Relaxed structures from a DFT study of COS adsorbed on bare Rh(111)

They can include metastable forms and reference structures, such as a clean host or a free molecule. Learned potentials proposed many of the starting structures, and made any amorphous part.

A slab (CORh64S), relaxed in r2SCAN+rVV10 with the first 32 atoms held:
67
Lattice="10.7142 0 0 -5.3571 9.2788 0 0 0 23" pbc="T T F"
Rh 0 1.546 5
Rh 2.679 1.546 5
Rh 5.357 1.546 5
Rh 8.036 1.546 5
Rh -1.339 3.866 5
Rh 1.339 3.866 5
Rh 4.018 3.866 5
Rh 6.696 3.866 5
Rh -2.679 6.186 5
Rh 0 6.186 5
Rh 2.679 6.186 5
Rh 5.357 6.186 5
Rh -4.018 8.506 5
Rh -1.339 8.506 5
Rh 1.339 8.506 5
Rh 4.018 8.506 5
Rh 1.339 0.773 7.187
Rh 4.018 0.773 7.187
Rh 6.696 0.773 7.187
Rh 9.375 0.773 7.187
Rh 0 3.093 7.187
Rh 2.679 3.093 7.187
Rh 5.357 3.093 7.187
Rh 8.036 3.093 7.187
Rh -1.339 5.413 7.187
Rh 1.339 5.413 7.187
Rh 4.018 5.413 7.187
Rh 6.696 5.413 7.187
Rh -2.679 7.732 7.187
Rh 0 7.732 7.187
Rh 2.679 7.732 7.187
Rh 5.357 7.732 7.187
Rh 8.028 0 9.334
Rh 10.71 0.002 9.335
Rh -1.342 2.326 9.334
Rh 1.333 2.327 9.336
Rh 4.013 2.322 9.335
Rh 6.691 2.322 9.335
Rh -2.679 4.644 9.334
Rh 2.67 4.644 9.334
Rh 5.353 4.642 9.335
Rh -4.017 6.961 9.336
Rh 4.008 6.961 9.337
Rh -2.68 9.278 9.334
Rh -0.005 9.277 9.333
Rh -0.004 4.65 9.353
Rh -1.336 6.957 9.353
Rh 1.328 6.958 9.353
Rh -0.008 1.548 11.49
Rh 2.67 1.552 11.488
Rh 5.349 1.555 11.49
Rh 8.027 1.551 11.489
Rh -1.36 3.852 11.484
Rh 1.343 3.851 11.489
Rh 4.012 3.87 11.49
Rh 6.685 3.869 11.49
Rh -2.709 6.189 11.49
Rh 2.69 6.19 11.488
Rh 5.348 6.191 11.489
Rh -4.03 8.513 11.49
Rh -1.36 8.532 11.486
Rh 1.342 8.527 11.484
Rh 4.013 8.512 11.49
Rh -0.009 6.192 11.608
S -0.079 5.965 13.908
C 0.284 7.421 14.449
O 0.54 8.442 14.923

A slab (CORh64S), relaxed in r2SCAN+rVV10 with the first 32 atoms held:
67
Lattice="10.7142 0 0 -5.3571 9.2788 0 0 0 23" pbc="T T F"
Rh 0 1.546 5
Rh 2.679 1.546 5
Rh 5.357 1.546 5
Rh 8.036 1.546 5
Rh -1.339 3.866 5
Rh 1.339 3.866 5
Rh 4.018 3.866 5
Rh 6.696 3.866 5
Rh -2.679 6.186 5
Rh 0 6.186 5
Rh 2.679 6.186 5
Rh 5.357 6.186 5
Rh -4.018 8.506 5
Rh -1.339 8.506 5
Rh 1.339 8.506 5
Rh 4.018 8.506 5
Rh 1.339 0.773 7.187
Rh 4.018 0.773 7.187
Rh 6.696 0.773 7.187
Rh 9.375 0.773 7.187
Rh 0 3.093 7.187
Rh 2.679 3.093 7.187
Rh 5.357 3.093 7.187
Rh 8.036 3.093 7.187
Rh -1.339 5.413 7.187
Rh 1.339 5.413 7.187
Rh 4.018 5.413 7.187
Rh 6.696 5.413 7.187
Rh -2.679 7.732 7.187
Rh 0 7.732 7.187
Rh 2.679 7.732 7.187
Rh 5.357 7.732 7.187
Rh 0.001 0.002 9.335
Rh 8.026 0.002 9.335
Rh 1.338 2.319 9.334
Rh 4.014 2.318 9.334
Rh 6.689 2.319 9.335
Rh 9.371 2.322 9.335
Rh -2.681 4.647 9.335
Rh -0.006 4.646 9.335
Rh 2.674 4.643 9.335
Rh 5.352 4.642 9.336
Rh -4.019 6.964 9.334
Rh 1.331 6.965 9.334
Rh 4.013 6.962 9.335
Rh -1.343 6.968 9.351
Rh -2.677 9.278 9.353
Rh -0.014 9.276 9.354
Rh -0.012 1.554 11.49
Rh 2.658 1.577 11.487
Rh 5.357 1.568 11.487
Rh 8.031 1.553 11.489
Rh -1.348 3.868 11.49
Rh 1.331 3.872 11.487
Rh 4.011 3.875 11.49
Rh 6.689 3.872 11.49
Rh -2.696 6.177 11.485
Rh 0.004 6.17 11.486
Rh 2.674 6.189 11.491
Rh 5.347 6.189 11.489
Rh -4.048 8.51 11.489
Rh 1.354 8.511 11.486
Rh 4.01 8.51 11.488
Rh -1.344 8.513 11.609
S -1.503 8.704 13.909
C -0.671 7.449 14.432
O -0.086 6.564 14.889

A slab (CORh64S), relaxed in r2SCAN+rVV10 with the first 32 atoms held:
67
Lattice="10.7142 0 0 -5.3571 9.2788 0 0 0 23" pbc="T T F"
Rh 0 1.546 5
Rh 2.679 1.546 5
Rh 5.357 1.546 5
Rh 8.036 1.546 5
Rh -1.339 3.866 5
Rh 1.339 3.866 5
Rh 4.018 3.866 5
Rh 6.696 3.866 5
Rh -2.679 6.186 5
Rh 0 6.186 5
Rh 2.679 6.186 5
Rh 5.357 6.186 5
Rh -4.018 8.506 5
Rh -1.339 8.506 5
Rh 1.339 8.506 5
Rh 4.018 8.506 5
Rh 1.339 0.773 7.187
Rh 4.018 0.773 7.187
Rh 6.696 0.773 7.187
Rh 9.375 0.773 7.187
Rh 0 3.093 7.187
Rh 2.679 3.093 7.187
Rh 5.357 3.093 7.187
Rh 8.036 3.093 7.187
Rh -1.339 5.413 7.187
Rh 1.339 5.413 7.187
Rh 4.018 5.413 7.187
Rh 6.696 5.413 7.187
Rh -2.679 7.732 7.187
Rh 0 7.732 7.187
Rh 2.679 7.732 7.187
Rh 5.357 7.732 7.187
Rh 10.712 0.001 9.334
Rh -1.341 2.328 9.34
Rh 1.337 2.325 9.336
Rh 4.011 2.316 9.334
Rh 6.693 2.321 9.332
Rh -2.676 4.648 9.341
Rh 2.668 4.646 9.328
Rh 5.357 4.647 9.335
Rh -0.008 4.653 9.348
Rh -4.008 6.965 9.341
Rh 1.324 6.959 9.348
Rh 4.012 6.959 9.337
Rh -2.679 9.267 9.341
Rh -0.006 9.273 9.341
Rh 2.67 9.276 9.34
Rh -1.339 6.959 9.362
Rh -0.012 1.549 11.484
Rh 5.35 1.55 11.483
Rh 2.671 1.594 11.49
Rh 8.028 1.551 11.49
Rh 1.345 3.847 11.484
Rh -1.359 3.858 11.488
Rh 4.023 3.863 11.483
Rh 6.69 3.87 11.483
Rh 2.698 6.19 11.484
Rh 5.312 6.169 11.491
Rh 1.336 8.526 11.488
Rh 4.01 8.514 11.484
Rh -2.693 6.161 11.579
Rh -4.073 8.537 11.571
Rh -1.325 8.53 11.579
Rh 0.044 6.16 11.694
S -2.732 7.763 13.164
C 0.204 6.063 13.504
O 0.3 6.005 14.646

A slab (CORh64S), relaxed in rev-vdW-DF2 with the first 32 atoms held:
67
Lattice="10.7806 0 0 -5.3903 9.3363 0 0 0 23.1426" pbc="T T F"
Rh 0 1.556 5.031
Rh 2.696 1.556 5.031
Rh 5.39 1.556 5.031
Rh 8.086 1.556 5.031
Rh -1.347 3.89 5.031
Rh 1.347 3.89 5.031
Rh 4.043 3.89 5.031
Rh 6.737 3.89 5.031
Rh -2.696 6.224 5.031
Rh 0 6.224 5.031
Rh 2.696 6.224 5.031
Rh 5.39 6.224 5.031
Rh -4.043 8.559 5.031
Rh -1.347 8.559 5.031
Rh 1.347 8.559 5.031
Rh 4.043 8.559 5.031
Rh 1.347 0.778 7.232
Rh 4.043 0.778 7.232
Rh 6.737 0.778 7.232
Rh 9.433 0.778 7.232
Rh 0 3.112 7.232
Rh 2.696 3.112 7.232
Rh 5.39 3.112 7.232
Rh 8.086 3.112 7.232
Rh -1.347 5.447 7.232
Rh 1.347 5.447 7.232
Rh 4.043 5.447 7.232
Rh 6.738 5.447 7.232
Rh -2.696 7.78 7.232
Rh 0 7.78 7.232
Rh 2.696 7.78 7.232
Rh 5.39 7.78 7.232
Rh 2.69 -0.001 9.395
Rh 5.382 -0.001 9.396
Rh 8.08 0.003 9.395
Rh 10.778 -0.001 9.395
Rh 1.342 2.337 9.395
Rh 4.037 2.337 9.396
Rh 6.734 2.341 9.396
Rh 9.426 2.341 9.396
Rh -2.701 4.682 9.414
Rh -0.009 4.673 9.394
Rh 2.689 4.671 9.395
Rh 5.389 4.673 9.395
Rh -4.043 7.002 9.413
Rh -1.359 7.001 9.412
Rh 1.338 7.005 9.396
Rh 4.041 7.005 9.394
Rh -0.008 1.56 11.56
Rh 2.687 1.563 11.562
Rh 5.382 1.56 11.562
Rh 8.077 1.558 11.562
Rh -1.344 3.876 11.557
Rh 1.342 3.893 11.562
Rh 4.032 3.892 11.562
Rh 6.72 3.88 11.559
Rh 0.014 6.228 11.558
Rh 2.687 6.229 11.559
Rh 5.355 6.227 11.559
Rh -4.061 8.583 11.561
Rh -1.349 8.577 11.557
Rh 1.341 8.565 11.563
Rh 4.03 8.565 11.563
Rh -2.701 6.224 11.676
S -2.999 6.317 13.991
C -1.545 5.995 14.587
O -0.524 5.771 15.095

A slab (CORh64S), relaxed in vdW-DF2 with the first 32 atoms held:
67
Lattice="11.1738 0 0 -5.5869 9.6768 0 0 0 23.9867" pbc="T T F"
Rh 0 1.612 5.214
Rh 2.794 1.612 5.214
Rh 5.587 1.612 5.214
Rh 8.381 1.612 5.214
Rh -1.396 4.032 5.214
Rh 1.396 4.032 5.214
Rh 4.19 4.032 5.214
Rh 6.983 4.032 5.214
Rh -2.794 6.451 5.214
Rh 0 6.451 5.214
Rh 2.794 6.451 5.214
Rh 5.587 6.451 5.214
Rh -4.19 8.871 5.214
Rh -1.396 8.871 5.214
Rh 1.396 8.871 5.214
Rh 4.19 8.871 5.214
Rh 1.396 0.806 7.495
Rh 4.19 0.806 7.495
Rh 6.983 0.806 7.495
Rh 9.777 0.806 7.495
Rh 0 3.226 7.495
Rh 2.794 3.226 7.495
Rh 5.587 3.226 7.495
Rh 8.381 3.226 7.495
Rh -1.396 5.645 7.495
Rh 1.396 5.645 7.495
Rh 4.19 5.645 7.495
Rh 6.983 5.645 7.495
Rh -2.794 8.064 7.495
Rh 0 8.064 7.495
Rh 2.794 8.064 7.495
Rh 5.587 8.064 7.495
Rh 5.579 0 9.733
Rh 8.375 0.003 9.733
Rh 1.391 2.422 9.734
Rh 4.184 2.422 9.735
Rh 6.98 2.425 9.733
Rh 9.769 2.426 9.733
Rh -0.009 4.843 9.732
Rh 2.788 4.841 9.734
Rh 5.586 4.843 9.732
Rh 1.388 7.261 9.732
Rh 4.189 7.261 9.732
Rh -2.799 9.676 9.732
Rh 5.585 9.676 9.733
Rh -2.799 4.855 9.759
Rh -4.186 7.255 9.759
Rh -1.409 7.256 9.753
Rh -0.009 1.617 11.981
Rh 2.785 1.62 11.982
Rh 5.578 1.616 11.983
Rh 8.372 1.614 11.981
Rh -1.392 4.018 11.976
Rh 1.391 4.035 11.983
Rh 4.178 4.034 11.983
Rh 6.963 4.018 11.974
Rh 0.016 6.454 11.972
Rh 2.784 6.456 11.98
Rh 5.549 6.453 11.975
Rh -4.208 8.896 11.978
Rh -1.398 8.892 11.971
Rh 1.39 8.876 11.982
Rh 4.178 8.877 11.982
Rh -2.804 6.453 12.12
S -3.064 6.407 14.636
C -1.621 6.738 15.238
O -0.577 6.977 15.697

A slab (CORh64S), relaxed in rev-vdW-DF2 with the first 32 atoms held:
67
Lattice="10.7806 0 0 -5.3903 9.3363 0 0 0 23.1426" pbc="T T F"
Rh 0 1.556 5.031
Rh 2.696 1.556 5.031
Rh 5.39 1.556 5.031
Rh 8.086 1.556 5.031
Rh -1.347 3.89 5.031
Rh 1.347 3.89 5.031
Rh 4.043 3.89 5.031
Rh 6.737 3.89 5.031
Rh -2.696 6.224 5.031
Rh 0 6.224 5.031
Rh 2.696 6.224 5.031
Rh 5.39 6.224 5.031
Rh -4.043 8.559 5.031
Rh -1.347 8.559 5.031
Rh 1.347 8.559 5.031
Rh 4.043 8.559 5.031
Rh 1.347 0.778 7.232
Rh 4.043 0.778 7.232
Rh 6.737 0.778 7.232
Rh 9.433 0.778 7.232
Rh 0 3.112 7.232
Rh 2.696 3.112 7.232
Rh 5.39 3.112 7.232
Rh 8.086 3.112 7.232
Rh -1.347 5.447 7.232
Rh 1.347 5.447 7.232
Rh 4.043 5.447 7.232
Rh 6.738 5.447 7.232
Rh -2.696 7.78 7.232
Rh 0 7.78 7.232
Rh 2.696 7.78 7.232
Rh 5.39 7.78 7.232
Rh 2.691 0.004 9.394
Rh 10.775 0.003 9.398
Rh -1.346 2.341 9.403
Rh 1.337 2.341 9.4
Rh 4.033 2.338 9.396
Rh 6.739 2.334 9.394
Rh -2.696 4.67 9.395
Rh 0.001 4.667 9.406
Rh 2.684 4.673 9.397
Rh 5.385 4.673 9.394
Rh -1.344 7.005 9.391
Rh 1.34 7.002 9.406
Rh 4.036 7.007 9.393
Rh 6.734 7.003 9.398
Rh -0.004 9.332 9.392
Rh 2.695 9.334 9.397
Rh -0.002 1.523 11.643
Rh 2.731 1.538 11.565
Rh 8.04 1.544 11.565
Rh 5.388 1.562 11.556
Rh -1.393 3.914 11.645
Rh 1.375 3.87 11.631
Rh 4.038 3.896 11.559
Rh 6.728 3.896 11.557
Rh -2.7 6.225 11.558
Rh 2.725 6.207 11.629
Rh 5.387 6.228 11.563
Rh -0.034 6.251 11.638
Rh -4.051 8.559 11.557
Rh -1.385 8.573 11.553
Rh 1.343 8.592 11.632
Rh 4.066 8.577 11.55
C 1.359 7.016 12.977
S -0.021 3.115 13.244
O 1.359 7.004 14.167

A slab (CORh64S), relaxed in vdW-DF2 with the first 32 atoms held:
67
Lattice="11.1738 0 0 -5.5869 9.6768 0 0 0 23.9867" pbc="T T F"
Rh 0 1.612 5.214
Rh 2.794 1.612 5.214
Rh 5.587 1.612 5.214
Rh 8.381 1.612 5.214
Rh -1.396 4.032 5.214
Rh 1.396 4.032 5.214
Rh 4.19 4.032 5.214
Rh 6.983 4.032 5.214
Rh -2.794 6.451 5.214
Rh 0 6.451 5.214
Rh 2.794 6.451 5.214
Rh 5.587 6.451 5.214
Rh -4.19 8.871 5.214
Rh -1.396 8.871 5.214
Rh 1.396 8.871 5.214
Rh 4.19 8.871 5.214
Rh 1.396 0.806 7.495
Rh 4.19 0.806 7.495
Rh 6.983 0.806 7.495
Rh 9.777 0.806 7.495
Rh 0 3.226 7.495
Rh 2.794 3.226 7.495
Rh 5.587 3.226 7.495
Rh 8.381 3.226 7.495
Rh -1.396 5.645 7.495
Rh 1.396 5.645 7.495
Rh 4.19 5.645 7.495
Rh 6.983 5.645 7.495
Rh -2.794 8.064 7.495
Rh 0 8.064 7.495
Rh 2.794 8.064 7.495
Rh 5.587 8.064 7.495
Rh 2.787 0.004 9.73
Rh 11.167 0.006 9.739
Rh -1.395 2.428 9.743
Rh 1.383 2.428 9.738
Rh 4.179 2.426 9.734
Rh 6.986 2.42 9.73
Rh -2.791 4.84 9.737
Rh 0 4.837 9.746
Rh 2.777 4.845 9.74
Rh 5.58 4.845 9.733
Rh -1.393 7.259 9.726
Rh 1.388 7.257 9.748
Rh 4.183 7.262 9.731
Rh 6.978 7.259 9.738
Rh -0.005 9.673 9.727
Rh 2.793 9.675 9.735
Rh 2.839 1.59 11.979
Rh 5.585 1.619 11.974
Rh 8.322 1.596 11.98
Rh 4.181 4.039 11.981
Rh 6.974 4.038 11.976
Rh -2.793 6.45 11.979
Rh 5.583 6.455 11.982
Rh -4.2 8.875 11.977
Rh -1.441 8.886 11.967
Rh 4.219 8.895 11.967
Rh -0.001 1.566 12.088
Rh 1.435 4.006 12.069
Rh -1.455 4.064 12.094
Rh 2.829 6.431 12.065
Rh -0.039 6.49 12.068
Rh 1.391 8.913 12.065
C 1.409 7.279 13.432
S -0.022 3.227 13.696
O 1.411 7.27 14.621
